Relaxed crystal structures

Na2Sr3I8 (C2/m), relaxed in r2SCAN:
{"group": "C2/m", "cell": {"a": 15.142, "b": 9.428, "c": 8.264, "beta": 94.78}, "sites": [["Na", "4i", 0.2837, 0, 0.9546], ["Sr", "2a", 0, 0, 0], ["Sr", "4h", 0, 0.253, 0.5], ["I", "4i", 0.1211, 0, 0.3459], ["I", "4i", 0.3786, 0, 0.639], ["I", "8j", 0.1293, 0.2357, 0.8457]]}
